Relaxed structures from a DFT study of O on Se's site in free-standing monolayer GeSe (puckered)

They can include metastable forms and reference structures, such as a clean host or a free molecule. Learned potentials proposed many of the starting structures, and made any amorphous part.

A slab (Ge50OSe49, charge -1, net moment 1 μB), relaxed in r2SCAN+rVV10:
100
Lattice="18.8253 0 0 0 23.1651 0 0 0 19" pbc="T T F"
Ge 0.007 23.02 7.794
Se 1.919 21.345 8.061
Ge 3.777 18.546 8.246
Ge 15.087 18.481 8.244
Ge 18.821 18.467 8.164
Ge 7.604 23.092 8.247
Ge 15.088 0.018 8.298
Ge 0.014 13.846 8.308
Ge 15.058 13.834 8.317
Ge 3.772 13.865 8.321
Ge 11.284 13.874 8.347
Ge 7.559 18.509 8.279
Ge 11.33 18.466 8.255
Se 5.727 21.359 8.278
Se 16.955 21.418 8.314
Ge 3.838 23.132 8.277
Ge 11.328 23.111 8.264
Ge -0.002 4.511 8.37
Ge 7.454 4.544 8.418
Ge 11.294 4.599 8.385
Ge 15.064 4.607 8.364
Ge 0.019 9.217 8.385
Ge 3.757 9.182 8.403
Ge 7.471 9.162 8.395
Ge 11.228 9.233 8.378
Ge 15.053 9.257 8.376
Ge 7.509 13.901 8.354
Se 9.445 16.738 8.387
Se 13.223 16.745 8.417
Se 16.939 16.723 8.359
Se 1.909 16.785 8.367
Se 5.644 16.804 8.42
Se 9.477 21.355 8.364
Se 13.217 21.406 8.361
Se 5.595 2.779 8.535
Se 9.402 2.878 8.482
Se 13.182 2.882 8.508
Ge 3.625 4.403 8.491
Se 9.37 7.466 8.548
Se 13.139 7.549 8.494
Se 16.935 7.531 8.518
Se 1.897 12.13 8.483
Se 5.651 12.149 8.506
Se 13.157 12.119 8.477
Se 16.956 12.118 8.47
Se 9.383 12.169 8.499
Se 1.736 2.724 8.635
Se 16.91 2.88 8.573
Se 5.602 7.429 8.582
Se 1.883 7.478 8.559
Ge 0.807 0.747 10.128
Ge 1.798 20.958 10.54
Se 0.012 19.096 10.583
Se 7.598 0.438 10.719
Se 11.318 0.491 10.73
Se 0.017 14.495 10.742
Se 7.547 19.085 10.703
Se 11.352 19.058 10.693
Se 15.125 19.139 10.692
Se 3.708 19.251 10.674
Se 3.805 0.26 10.751
Se 15.097 0.466 10.758
Se 11.284 5.18 10.838
Se 18.784 5.186 10.836
Se 15.011 5.263 10.815
Se 0.005 9.842 10.833
Se 3.761 9.842 10.843
Se 7.505 9.828 10.83
Se 11.257 9.847 10.826
Se 15.048 9.851 10.828
Se 3.763 14.512 10.755
Se 7.52 14.543 10.792
Se 11.302 14.494 10.786
Se 15.08 14.456 10.758
Ge 1.887 16.244 10.833
Ge 16.952 16.21 10.826
Ge 9.444 20.767 10.825
Ge 13.212 20.837 10.812
Ge 17.012 20.862 10.765
Ge 5.626 20.955 10.76
Ge 9.426 2.197 10.909
Ge 13.229 2.173 10.939
Se 3.711 5.083 10.916
Se 7.492 5.103 10.873
Ge 13.137 6.959 10.947
Ge 1.885 11.571 10.945
Ge 13.154 11.571 10.934
Ge 16.946 11.568 10.933
Ge 13.205 16.198 10.877
Ge 5.632 16.266 10.875
Ge 9.424 16.262 10.855
Ge 5.58 2.019 10.956
Ge 5.587 6.806 11.037
Ge 1.86 6.852 11.015
Ge 9.364 6.852 10.998
Ge 16.936 6.935 10.977
Ge 5.638 11.566 10.959
Ge 9.375 11.569 10.95
Ge 16.908 2.433 11.129
O 18.434 1.488 11.206

A slab (Ge50OSe49, charge -1, net moment 1 μB), relaxed in r2SCAN+rVV10:
100
Lattice="18.8253 0 0 0 23.1651 0 0 0 19" pbc="T T F"
Se 1.664 21.924 7.637
Ge 3.734 0.052 7.864
Ge 0.022 4.597 7.874
Se 17.065 2.78 8.036
Se 1.919 2.917 8
Ge 11.375 4.507 8.018
Ge 15.156 4.475 7.954
Ge 3.801 4.628 7.963
Ge 7.563 4.58 8.049
Ge -0.001 9.288 8.03
Ge 15.041 9.271 8.042
Ge 15.152 22.854 7.96
Ge 7.502 23.077 8.041
Se 13.267 2.76 8.112
Se 5.661 2.88 8.146
Se 1.89 7.555 8.124
Se 16.933 7.564 8.121
Ge 7.574 9.224 8.089
Ge 11.316 9.216 8.071
Ge 3.792 9.262 8.054
Ge 3.776 13.88 8.135
Ge 7.497 13.877 8.124
Ge 18.818 13.926 8.13
Ge 15.04 13.95 8.119
Ge 3.65 18.607 8.117
Se 16.898 21.048 8.087
Ge 11.318 23.068 8.102
Se 9.446 2.832 8.155
Se 5.671 7.515 8.176
Se 9.452 7.473 8.206
Se 13.202 7.495 8.188
Se 5.642 12.119 8.246
Se 1.874 12.174 8.228
Se 9.386 12.17 8.248
Se 13.152 12.225 8.229
Se 16.93 12.2 8.226
Ge 11.259 13.959 8.166
Ge 11.25 18.45 8.152
Ge 0.051 18.572 8.236
Ge 7.473 18.562 8.178
Ge 15.054 18.61 8.216
Se 5.614 21.371 8.163
Se 13.114 16.726 8.253
Se 1.887 16.764 8.306
Se 9.323 16.775 8.306
Se 5.555 16.89 8.311
Se 16.959 16.87 8.279
Se 13.138 21.301 8.279
Se 9.402 21.383 8.261
Ge 0.401 22.244 9.65
O 0.209 0.97 10.035
Se 3.623 0.523 10.348
Se 0.01 5.193 10.347
Se 15.311 0.441 10.378
Ge 17.396 2.035 10.428
Ge 1.698 2.205 10.427
Se 15.141 5.103 10.406
Se 3.753 5.184 10.43
Se 7.494 0.577 10.483
Se 11.365 0.574 10.53
Se 11.365 5.092 10.471
Se 7.552 5.159 10.504
Se 3.754 9.798 10.517
Se 7.547 9.774 10.543
Se 11.309 9.831 10.517
Se 15.051 9.845 10.496
Se 18.813 9.825 10.493
Ge 13.389 2.191 10.556
Ge 5.549 2.257 10.587
Ge 9.434 2.277 10.611
Ge 9.477 6.84 10.644
Ge 13.254 6.813 10.617
Ge 1.876 6.913 10.561
Ge 5.651 6.893 10.617
Ge 16.963 6.889 10.551
Se 3.762 14.423 10.591
Se 7.456 14.467 10.576
Se 11.237 14.452 10.625
Se 15.044 14.492 10.57
Se 18.809 14.481 10.587
Se 11.226 19.055 10.612
Se 7.45 19.164 10.621
Se 3.657 19.258 10.56
Ge 5.574 20.949 10.629
Ge 16.977 20.856 10.565
Ge 1.875 11.539 10.666
Ge 5.655 11.505 10.686
Ge 9.411 11.54 10.681
Ge 13.174 11.58 10.661
Ge 16.934 11.565 10.659
Ge 1.89 16.181 10.741
Ge 5.591 16.201 10.746
Ge 9.353 16.184 10.744
Ge 13.139 16.224 10.692
Ge 16.916 16.227 10.719
Se 14.993 19.01 10.673
Se 18.802 19.007 10.734
Ge 13.147 20.747 10.747
Ge 9.384 20.827 10.723
Ge 1.738 20.693 11.363

A slab (Ge50OSe49, charge -1, net moment 1 μB), relaxed in r2SCAN+rVV10:
100
Lattice="18.8253 0 0 0 23.1651 0 0 0 19" pbc="T T F"
Ge 18.823 4.568 7.841
Se 16.92 2.859 7.942
Ge 3.766 4.57 7.898
Ge 7.551 4.586 7.916
Ge 11.289 4.592 7.921
Ge 15.036 4.598 7.886
Ge 3.754 9.233 7.912
Ge 18.82 9.249 7.925
Ge 7.511 9.252 7.919
Ge 11.316 9.268 7.92
Ge 15.067 9.259 7.918
Ge 7.519 13.836 7.921
Se 1.877 2.832 7.984
Se 1.867 7.509 8.035
Se 5.63 7.497 8.037
Se 9.421 7.547 8.018
Se 13.195 7.522 8.046
Se 16.94 7.52 8.038
Se 5.618 12.123 8.042
Se 9.406 12.102 8.014
Ge 0.008 13.931 8.031
Ge 3.752 13.881 7.972
Ge 11.289 13.896 7.962
Ge 15.075 13.956 8.023
Ge 7.52 18.482 8.019
Ge 11.288 18.459 8.013
Ge 7.528 23.083 8.042
Se 5.667 2.863 8.07
Se 9.424 2.855 8.1
Se 13.164 2.87 8.079
Se 1.869 12.158 8.086
Se 13.206 12.197 8.071
Se 16.948 12.201 8.108
Se 9.385 16.74 8.104
Se 13.169 16.733 8.061
Se 5.627 16.769 8.104
Ge 3.747 18.536 8.104
Ge 11.377 23.036 8.067
Ge 3.728 23.073 8.099
Ge 15.102 23.061 8.118
Se 1.862 16.822 8.227
Se 17.002 16.825 8.249
Ge 15.078 18.538 8.201
Se 5.638 21.367 8.241
Se 9.431 21.374 8.201
Ge 0.013 18.629 8.285
Se 13.242 21.31 8.313
Se 1.762 21.56 8.509
Se 17.107 21.608 8.505
Ge 18.821 0.107 9.659
Ge 17.094 2.105 10.312
Se 3.731 5.14 10.346
Se 15.088 5.153 10.342
Se 18.816 5.152 10.296
Ge 1.719 2.049 10.352
Se 7.54 5.232 10.358
Se 11.294 5.24 10.363
Se 3.754 9.802 10.365
Se 7.522 9.812 10.37
Se 11.307 9.838 10.37
Se 15.065 9.838 10.369
Se 18.819 9.824 10.379
Se 3.78 14.416 10.43
Se 7.514 14.378 10.375
Se 11.285 14.415 10.402
Se 7.539 0.597 10.469
Se 11.315 0.59 10.483
Se 3.812 0.667 10.505
Se 15.035 0.687 10.518
Ge 5.698 2.381 10.547
Ge 1.857 6.879 10.475
Ge 5.611 6.902 10.485
Ge 13.215 6.915 10.493
Ge 16.958 6.888 10.479
Ge 9.414 6.974 10.47
Ge 1.881 11.543 10.525
Ge 5.632 11.536 10.494
Ge 9.408 11.564 10.469
Ge 13.187 11.577 10.511
Ge 16.946 11.564 10.538
Se 0.022 14.437 10.494
Se 15.055 14.494 10.48
Ge 5.66 16.139 10.546
Ge 9.4 16.104 10.549
Ge 13.186 16.264 10.532
Se 7.544 19.027 10.488
Se 11.248 18.979 10.486
Ge 9.431 2.301 10.569
Ge 13.141 2.386 10.56
Se 14.989 18.824 10.625
Se 3.824 18.996 10.552
Ge 9.426 20.738 10.642
Ge 1.908 16.161 10.651
Ge 16.959 16.197 10.671
Ge 5.658 20.734 10.685
Se 0.072 19.058 10.768
Ge 13.237 20.588 10.757
Ge 1.933 20.787 10.928
Ge 17.248 21.081 11.069
O 18.692 22.293 11.159

A slab (Ge50OSe49, charge -1, net moment 1 μB), relaxed in HSE06:
100
Lattice="18.9911 0 0 0 23.0254 0 0 0 19" pbc="T T F"
Ge 18.985 4.545 7.821
Se 17.065 2.838 7.926
Ge 3.8 4.548 7.876
Ge 7.617 4.552 7.891
Ge 11.391 4.557 7.901
Ge 15.165 4.574 7.873
Ge 3.786 9.184 7.876
Ge 7.581 9.201 7.884
Ge 11.411 9.217 7.887
Ge 15.196 9.211 7.887
Ge 18.983 9.201 7.889
Ge 7.584 13.746 7.903
Se 1.895 2.81 7.953
Se 5.714 2.832 8.039
Se 5.679 7.444 7.974
Se 1.88 7.458 7.971
Se 9.505 7.49 7.962
Se 13.309 7.471 7.99
Se 17.086 7.47 7.98
Se 5.666 12.03 7.988
Se 9.486 12.012 7.958
Se 1.883 12.078 8.038
Se 13.323 12.114 8.027
Ge 3.787 13.796 7.958
Ge 11.387 13.814 7.954
Ge 0.005 13.858 8.03
Ge 15.202 13.882 8.023
Ge 11.383 18.337 8.036
Ge 7.589 18.362 8.036
Se 9.507 2.82 8.072
Se 13.283 2.836 8.059
Se 17.094 12.126 8.068
Se 5.682 16.646 8.091
Se 9.468 16.615 8.092
Se 13.279 16.609 8.062
Ge 3.786 18.411 8.124
Ge 3.746 22.908 8.11
Ge 7.592 22.934 8.063
Ge 11.486 22.887 8.098
Se 1.884 16.691 8.212
Se 17.148 16.699 8.243
Ge 15.2 18.408 8.24
Se 9.518 21.227 8.22
Ge 15.254 22.908 8.15
Ge 0.02 18.498 8.305
Se 5.685 21.213 8.255
Se 13.369 21.157 8.349
Se 1.777 21.382 8.537
Se 17.28 21.455 8.538
Ge -0.001 0.065 9.676
Ge 1.734 2.049 10.322
Ge 17.251 2.106 10.3
Se 3.765 5.121 10.319
Se 15.217 5.135 10.324
Se 18.98 5.129 10.271
Se 7.603 5.198 10.328
Se 11.394 5.205 10.338
Se 3.785 9.724 10.331
Se 7.588 9.734 10.336
Se 18.983 9.75 10.347
Se 11.404 9.765 10.339
Se 15.196 9.764 10.341
Ge 1.872 6.86 10.416
Ge 5.663 6.881 10.425
Ge 9.496 6.942 10.416
Ge 13.325 6.893 10.442
Ge 17.108 6.869 10.425
Ge 5.682 11.459 10.441
Ge 9.49 11.496 10.415
Se 7.579 14.247 10.364
Se 3.819 14.289 10.422
Se 11.375 14.28 10.4
Se 7.6 0.601 10.479
Se 11.415 0.6 10.502
Se 3.838 0.669 10.501
Se 15.178 0.697 10.535
Ge 9.511 2.309 10.546
Ge 5.739 2.386 10.518
Ge 13.264 2.395 10.543
Ge 1.897 11.47 10.475
Ge 13.3 11.505 10.466
Ge 17.094 11.491 10.495
Se 0.025 14.318 10.499
Se 15.184 14.374 10.487
Ge 5.712 16.014 10.53
Ge 9.482 15.972 10.534
Ge 13.302 16.149 10.534
Se 11.337 18.822 10.514
Se 7.612 18.879 10.508
Ge 1.931 16.041 10.635
Se 3.871 18.831 10.579
Ge 17.105 16.079 10.663
Se 15.096 18.643 10.673
Ge 5.71 20.583 10.696
Ge 9.506 20.593 10.657
Se 0.092 18.875 10.795
Ge 13.341 20.423 10.787
Ge 1.955 20.613 10.953
Ge 17.428 20.91 11.1
O 18.864 22.116 11.179

A slab (Ge50OSe49, charge -2), relaxed in r2SCAN+rVV10:
100
Lattice="18.8253 0 0 0 23.1651 0 0 0 19" pbc="T T F"
Ge 0.001 18.491 8.113
Se 1.92 21.271 8.065
Se 16.907 21.271 8.065
Ge 0.001 4.698 8.231
Ge 0.001 13.908 8.239
Ge 3.773 13.908 8.245
Ge 7.535 13.872 8.244
Ge 11.292 13.872 8.243
Ge 15.054 13.908 8.245
Ge 7.553 18.433 8.164
Ge 11.273 18.433 8.164
Ge 3.743 23.077 8.166
Ge 15.084 23.077 8.166
Ge 3.729 4.621 8.272
Ge 7.514 4.567 8.291
Ge 11.313 4.567 8.291
Ge 15.098 4.621 8.272
Ge 0.001 9.299 8.288
Ge 3.784 9.285 8.292
Ge 7.54 9.275 8.306
Ge 11.287 9.274 8.306
Ge 15.043 9.285 8.292
Se 9.414 12.102 8.341
Se 5.689 16.704 8.263
Se 9.413 16.691 8.301
Se 13.138 16.705 8.263
Se 1.894 16.768 8.273
Se 16.932 16.768 8.273
Ge 3.8 18.521 8.304
Ge 15.027 18.522 8.304
Se 9.413 21.421 8.347
Ge 7.485 23.1 8.266
Ge 11.342 23.1 8.265
Se 5.605 2.878 8.404
Se 9.413 2.85 8.421
Se 13.221 2.877 8.404
Se 1.828 2.963 8.408
Se 16.999 2.963 8.408
Se 5.656 7.545 8.424
Se 9.413 7.539 8.449
Se 13.171 7.544 8.424
Se 1.888 7.576 8.411
Se 16.939 7.576 8.411
Se 1.889 12.17 8.375
Se 5.629 12.155 8.377
Se 13.198 12.155 8.378
Se 16.938 12.17 8.375
Se 5.634 21.36 8.382
Se 13.193 21.36 8.382
Ge 0.001 22.818 8.76
Se 0.001 19.085 10.534
Ge 1.456 21.149 10.511
Ge 17.371 21.15 10.511
Se 3.579 0.502 10.602
Se 15.248 0.502 10.601
Se 7.567 19.029 10.612
Se 11.26 19.029 10.612
Se 7.486 0.525 10.712
Se 11.341 0.525 10.711
Se 3.764 5.245 10.732
Se 7.522 5.18 10.736
Se 11.305 5.18 10.736
Se 15.063 5.245 10.732
Se 0.001 5.285 10.727
Se 0.001 9.897 10.736
Se 3.765 9.88 10.737
Se 7.528 9.889 10.743
Se 11.299 9.889 10.743
Se 15.062 9.88 10.737
Se 7.524 14.437 10.67
Se 11.303 14.438 10.67
Se 0.001 14.497 10.662
Se 3.763 14.543 10.678
Se 15.064 14.544 10.678
Ge 1.881 16.268 10.731
Ge 5.639 16.307 10.737
Ge 13.188 16.307 10.737
Ge 16.946 16.268 10.731
Se 3.834 18.888 10.732
Se 14.993 18.888 10.732
Ge 5.487 2.172 10.828
Ge 13.339 2.171 10.828
Ge 1.889 11.625 10.828
Ge 5.65 11.619 10.833
Ge 9.414 11.642 10.803
Ge 13.177 11.619 10.833
Ge 16.938 11.625 10.828
Ge 9.413 16.134 10.77
Ge 5.585 20.651 10.833
Ge 13.241 20.651 10.833
Ge 9.413 20.758 10.776
O 0.001 1.624 10.858
Ge 9.413 2.219 10.862
Ge 1.63 2.435 10.935
Ge 17.197 2.435 10.935
Ge 5.659 6.938 10.865
Ge 9.414 6.892 10.886
Ge 13.168 6.938 10.865
Ge 1.905 6.985 10.863
Ge 16.922 6.984 10.863

A slab (Ge50OSe49, charge +2), relaxed in HSE06:
100
Lattice="18.9911 0 0 0 23.0254 0 0 0 19" pbc="T T F"
Ge 0 13.797 8.03
Ge 3.811 13.774 8.011
Ge 7.63 13.752 8.026
Ge 11.421 9.061 8.126
Ge 15.193 9.07 8.09
Ge 18.97 9.137 8.081
Ge 3.804 9.19 8.071
Ge 7.583 9.162 8.101
Se 1.899 12.04 8.085
Se 5.72 12.028 8.097
Se 9.522 11.995 8.148
Se 13.286 12.044 8.134
Se 17.085 12.061 8.099
Ge 11.392 13.774 8.05
Ge 15.18 13.799 8.059
Ge 3.789 4.513 8.247
Ge 0.062 4.552 8.175
Se 1.908 7.447 8.188
Se 5.685 7.437 8.217
Se 9.484 7.391 8.223
Se 1.9 16.707 8.206
Se 5.702 16.741 8.218
Se 9.521 16.736 8.219
Se 13.314 16.698 8.217
Se 17.086 16.656 8.191
Ge 15.216 18.428 8.19
Ge 18.977 18.424 8.173
Ge 3.787 18.474 8.225
Ge 7.608 18.48 8.245
Ge 11.424 18.458 8.226
Se 1.896 2.792 8.345
Se 17.097 2.82 8.252
Se 13.239 2.87 8.349
Ge 7.533 4.532 8.283
Ge 11.31 4.596 8.298
Ge 15.158 4.567 8.306
Se 13.327 7.271 8.292
Se 17.087 7.359 8.278
Se 5.726 21.22 8.329
Se 1.889 21.267 8.306
Ge 3.808 22.966 8.343
Ge 7.607 22.984 8.342
Ge 11.409 0.013 8.381
Se 5.66 2.771 8.428
Se 9.448 2.827 8.431
Se 9.531 21.265 8.399
Ge 15.223 0.096 8.45
Ge 0.082 0.151 8.498
Se 13.348 21.358 8.495
Se 17.122 21.437 8.59
O 0.32 0.596 10.241
Se 3.796 9.787 10.54
Se 15.198 9.77 10.523
Se 18.988 9.78 10.532
Se 0.011 14.315 10.522
Se 3.812 14.312 10.494
Se 7.607 14.331 10.501
Se 11.395 14.338 10.53
Se 15.196 14.32 10.549
Se 0.059 5.179 10.64
Se 7.595 9.745 10.568
Se 11.423 9.7 10.576
Ge 1.892 11.53 10.55
Ge 5.702 11.516 10.568
Ge 9.518 11.459 10.611
Ge 13.301 11.492 10.59
Ge 17.088 11.522 10.557
Ge 1.912 16.054 10.644
Ge 5.705 16.063 10.647
Ge 17.102 16.059 10.634
Ge 16.887 2.668 10.741
Se 3.777 5.197 10.681
Se 7.551 5.212 10.717
Ge 5.651 6.944 10.706
Ge 1.922 6.953 10.671
Ge 9.427 6.959 10.715
Ge 9.5 16.079 10.653
Ge 13.3 16.067 10.656
Se -0.001 18.89 10.662
Se 7.605 18.933 10.729
Se 11.425 18.918 10.723
Se 15.218 18.889 10.694
Se 3.777 18.959 10.706
Se 3.752 0.406 10.797
Se 7.553 0.487 10.812
Se 11.352 0.582 10.835
Ge 1.493 1.868 10.808
Se 15.288 4.981 10.812
Se 11.349 5.194 10.763
Ge 13.28 6.835 10.76
Ge 17.151 6.852 10.759
Ge 1.878 20.685 10.783
Ge 5.692 20.692 10.811
Se 15.163 0.826 10.885
Ge 5.595 2.185 10.91
Ge 9.407 2.262 10.916
Ge 13.15 2.423 10.858
Ge 13.329 20.627 10.927
Ge 9.512 20.658 10.863
Ge 17.111 20.603 10.989

A slab (Ge50OSe49, charge +1, net moment 1 μB), relaxed in HSE06:
100
Lattice="18.9911 0 0 0 23.0254 0 0 0 19" pbc="T T F"
Se 1.844 22.134 7.508
Ge 0.012 4.64 8.126
Se 1.908 2.932 8.232
Ge 15.274 4.528 8.221
Ge 3.799 4.622 8.202
Ge 7.638 9.099 8.219
Ge 11.386 9.064 8.21
Ge -0.001 9.229 8.219
Ge 3.841 9.192 8.222
Ge 15.157 9.184 8.22
Ge 3.817 13.77 8.247
Ge 7.585 13.802 8.199
Ge 11.357 13.827 8.211
Ge 15.156 13.793 8.24
Ge 3.64 18.459 8.175
Se 5.68 21.437 8.211
Ge 11.503 0.041 8.314
Ge 3.869 0.122 8.307
Ge 7.67 0.127 8.26
Se 5.623 2.755 8.32
Se 9.529 2.807 8.331
Se 17.188 2.816 8.257
Ge 7.592 4.504 8.254
Ge 11.48 4.517 8.257
Se 1.913 7.491 8.304
Se 17.08 7.495 8.312
Se 5.723 12.04 8.346
Se 13.242 12.081 8.348
Ge 18.982 13.783 8.277
Ge 7.503 18.547 8.272
Ge 11.379 18.535 8.286
Se 13.399 2.765 8.36
Se 9.502 7.302 8.354
Se 5.718 7.416 8.359
Se 13.31 7.377 8.363
Se 1.902 12.051 8.358
Se 9.48 12.087 8.362
Se 17.065 12.061 8.366
Se 5.594 16.827 8.431
Se 9.432 16.841 8.368
Se 13.287 16.78 8.395
Ge 15.216 18.463 8.362
Se 9.52 21.378 8.383
Ge 15.406 23.012 8.37
Se 1.875 16.629 8.477
Se 17.106 16.709 8.478
Ge 0.021 18.399 8.522
Se 13.421 21.325 8.459
Se 17.39 21.269 8.673
Ge 0.566 22.138 9.548
O 0.18 0.85 10.115
Ge 17.544 2.066 10.619
Ge 1.583 2.156 10.616
Se 0.012 5.2 10.597
Se 7.566 14.444 10.65
Se 3.58 19.311 10.58
Se 3.6 0.508 10.684
Se 7.564 0.606 10.733
Se 7.569 5.029 10.712
Se 11.442 5.04 10.721
Se 15.27 5.102 10.679
Se 3.78 5.15 10.665
Se 3.823 9.74 10.684
Se 7.631 9.704 10.666
Se 11.374 9.696 10.653
Se 15.156 9.749 10.681
Se 18.985 9.753 10.688
Se 3.833 14.297 10.715
Se 15.13 14.348 10.7
Se 11.332 14.452 10.661
Se 11.357 19.08 10.749
Se 7.468 19.172 10.71
Ge 5.578 20.941 10.723
Se 11.475 0.605 10.768
Se 15.416 0.575 10.785
Ge 5.631 2.312 10.792
Ge 9.54 2.327 10.81
Ge 13.44 2.319 10.833
Ge 5.698 6.84 10.816
Ge 9.511 6.757 10.811
Ge 13.348 6.804 10.821
Ge 1.9 6.922 10.757
Ge 17.113 6.91 10.763
Ge 9.501 11.446 10.811
Ge 1.913 11.473 10.814
Ge 5.737 11.453 10.801
Ge 13.246 11.46 10.797
Ge 17.068 11.476 10.818
Se 18.985 14.311 10.755
Ge 13.257 16.129 10.836
Ge 9.443 16.192 10.807
Se 15.151 18.952 10.845
Ge 9.451 20.834 10.845
Ge 1.923 16.006 10.921
Ge 17.059 16.022 10.917
Ge 5.649 16.114 10.87
Ge 13.29 20.771 10.912
Se 18.937 18.788 11.046
Ge 17.066 20.556 11.111
Ge 1.617 20.627 11.492

A slab (Ge50OSe49, charge +2), relaxed in HSE06:
100
Lattice="18.9911 0 0 0 23.0254 0 0 0 19" pbc="T T F"
Se 2.033 22.533 7.537
Se 5.181 2.221 8.138
Ge 7.74 0.153 8.245
Ge 3.695 4.501 8.205
Ge 15.264 4.554 8.24
Ge 18.89 4.738 8.232
Ge 7.875 4.875 8.247
Ge 7.569 9.042 8.19
Ge 11.395 9.055 8.23
Ge 0.008 9.215 8.23
Ge 3.792 9.179 8.227
Ge 15.141 13.708 8.223
Ge 7.587 13.764 8.217
Ge 11.342 13.767 8.206
Ge 3.675 18.382 8.152
Ge 7.52 18.49 8.25
Ge 11.517 0.036 8.256
Ge 15.438 0.02 8.335
Se 17.151 2.845 8.32
Se 1.725 2.998 8.318
Se 9.587 2.997 8.301
Ge 11.598 4.6 8.277
Se 9.428 7.155 8.254
Se 1.905 7.434 8.308
Se 13.323 7.435 8.347
Ge 15.186 9.26 8.259
Se 13.207 11.984 8.334
Ge 3.822 13.742 8.254
Ge 18.985 13.752 8.269
Ge 15.233 18.412 8.276
Ge 11.4 18.501 8.258
Se 5.691 21.518 8.331
Se 13.424 2.777 8.384
Se 5.651 7.389 8.365
Se 17.065 7.53 8.351
Se 1.904 12.028 8.371
Se 5.725 12 8.351
Se 9.471 12.035 8.4
Se 17.073 12.006 8.362
Se 13.302 16.742 8.394
Se 5.618 16.76 8.44
Se 9.445 16.808 8.37
Ge 0.026 18.33 8.441
Se 13.442 21.348 8.402
Se 9.543 21.359 8.391
Se 1.896 16.574 8.467
Se 17.104 16.643 8.459
Se 17.519 21.35 8.57
Ge 3.988 0.164 8.658
Ge 0.641 22.223 9.545
O 0.171 0.885 10.201
Se 7.606 9.618 10.642
Se 3.624 19.273 10.567
Se 11.468 0.635 10.712
Se 7.626 0.692 10.705
Ge 17.486 2.074 10.68
Ge 1.504 2.222 10.729
Ge 5.645 2.317 10.688
Se 7.527 4.99 10.701
Se 3.76 5.059 10.657
Se 15.245 5.163 10.697
Se 18.941 5.262 10.705
Se 11.319 9.574 10.668
Se 0.011 9.725 10.703
Se 3.806 9.719 10.692
Se 15.143 9.761 10.735
Se 3.84 14.256 10.728
Se 15.121 14.263 10.684
Se 7.579 14.408 10.669
Se 11.345 14.42 10.653
Se 15.206 19.006 10.744
Se 7.498 19.13 10.696
Se 11.398 19.068 10.72
Se 15.416 0.529 10.774
Ge 9.594 2.42 10.787
Se 11.465 5.104 10.752
Ge 5.638 6.797 10.822
Ge 9.507 6.757 10.77
Ge 1.905 6.899 10.772
Ge 13.364 6.889 10.828
Ge 17.065 6.992 10.819
Ge 5.733 11.405 10.804
Ge 9.462 11.36 10.84
Ge 13.199 11.411 10.795
Ge 1.913 11.465 10.835
Ge 17.093 11.473 10.829
Se 18.98 14.276 10.753
Ge 13.276 16.08 10.839
Ge 9.458 16.158 10.818
Ge 5.625 20.86 10.837
Ge 13.451 2.299 10.852
Ge 1.928 15.967 10.923
Ge 17.045 15.967 10.906
Ge 5.66 16.071 10.892
Ge 9.492 20.805 10.851
Ge 13.325 20.783 10.859
Se 3.573 0.53 10.957
Se 18.963 18.783 10.956
Ge 17.136 20.589 11.008
Ge 1.656 20.592 11.463

A slab (Ge50OSe49), relaxed in HSE06:
100
Lattice="18.9911 0 0 0 23.0254 0 0 0 19" pbc="T T F"
Ge 0.182 22.666 7.776
Se 1.968 20.914 8.09
Ge 3.803 22.763 8.148
Se 1.773 3.006 8.339
Ge 18.881 4.703 8.429
Ge 18.954 18.212 8.352
Ge 3.817 18.252 8.412
Ge 7.587 22.994 8.418
Ge 11.429 -0.001 8.513
Se 5.599 2.845 8.464
Ge 7.572 4.532 8.518
Ge 3.746 4.638 8.477
Se 1.907 16.528 8.545
Ge 7.605 18.357 8.517
Ge 15.206 18.37 8.494
Se 5.726 21.176 8.468
Ge 15.295 0.071 8.555
Se 9.477 2.789 8.599
Ge 11.42 4.499 8.58
Ge 15.196 4.533 8.567
Ge 7.598 9.107 8.616
Ge 11.344 9.105 8.644
Ge 3.811 9.19 8.584
Ge 15.117 9.197 8.629
Ge 18.949 9.227 8.59
Ge 3.815 13.734 8.559
Ge 15.13 13.734 8.598
Ge 18.962 13.73 8.556
Ge 7.615 13.766 8.62
Ge 11.371 13.759 8.627
Se 17.021 16.529 8.591
Ge 11.405 18.44 8.559
Se 9.493 21.29 8.581
Se 13.365 21.327 8.585
Se 17.214 21.322 8.591
Se 13.329 2.77 8.689
Se 17.139 2.873 8.678
Se 5.677 7.408 8.705
Se 13.255 7.41 8.739
Se 1.881 7.501 8.653
Se 17.036 7.507 8.691
Se 1.892 12.014 8.685
Se 5.73 12.023 8.722
Se 17.042 12.013 8.711
Se 5.733 16.576 8.652
Se 9.523 16.676 8.705
Se 13.292 16.696 8.714
Se 9.464 7.344 8.752
Se 9.492 12.028 8.776
Se 13.232 12.002 8.765
Ge 1.142 1.061 9.743
Se 3.428 0.412 10.586
Ge 1.826 20.648 10.613
Se 0.019 18.84 10.774
Se 3.735 18.977 10.839
Se 7.433 0.54 10.863
Ge 5.421 2.204 10.863
Se 3.726 5.071 10.946
Se 18.969 5.198 10.925
Se 7.556 19.016 10.948
Se 15.274 19.059 10.93
Ge 5.636 20.714 10.95
Se 11.385 0.492 10.979
Se 15.353 0.497 10.997
Ge 9.434 2.212 11.046
Se 7.513 4.971 10.996
Se 11.372 5.015 11.045
Se 15.188 5.116 11.024
Se 3.794 9.736 11.044
Se 3.797 14.33 11.003
Se 15.16 14.344 11.043
Se 18.977 14.336 10.998
Ge 1.894 16.065 11.035
Se 11.416 19.085 10.984
Ge 17.232 20.686 11.034
Ge 9.479 20.771 11.047
Ge 13.368 20.828 11.041
O 0.103 1.565 11.074
Ge 13.409 2.149 11.143
Ge 5.646 6.753 11.144
Ge 1.889 6.882 11.092
Ge 17.061 6.889 11.14
Se 7.578 9.691 11.068
Se 11.352 9.674 11.1
Se 15.152 9.731 11.093
Se 18.972 9.745 11.055
Ge 1.893 11.473 11.147
Se 7.608 14.381 11.068
Se 11.389 14.399 11.07
Ge 5.687 16.08 11.119
Ge 17.073 16.072 11.067
Ge 17.5 2.43 11.199
Ge 9.44 6.702 11.187
Ge 13.261 6.79 11.182
Ge 5.703 11.449 11.175
Ge 9.471 11.415 11.224
Ge 13.234 11.433 11.22
Ge 17.058 11.468 11.173
Ge 9.496 16.134 11.166
Ge 13.295 16.113 11.17
